Relaxed structures from a DFT study of gaseous InFCl; name: chlorofluoroindium

They can include metastable forms and fragments. An ion may have rearranged or come apart. Learned potentials proposed many of the starting structures.

The neutral form of InFCl (1 Cl, 1 F and 1 In atoms, doublet), relaxed in ωB97X-D3(BJ):
3
pbc="F F F"
In 0.222 0.647 0.312
F -1.609 0.149 0.796
Cl 1.387 -0.796 -1.108

The cation of InFCl (1 Cl, 1 F and 1 In atoms, charge +1, singlet), relaxed in ωB97X-D3(BJ):
3
pbc="F F F"
In -0.092 0.025 0.057
F -1.654 0.394 0.982
Cl 1.746 -0.419 -1.039

The anion of InFCl (1 Cl, 1 F and 1 In atoms, charge -1, singlet), relaxed in ωB97X-D3(BJ):
3
pbc="F F F"
In 0.196 0.959 0.312
F -1.546 -0.076 0.729
Cl 1.35 -0.883 -1.041
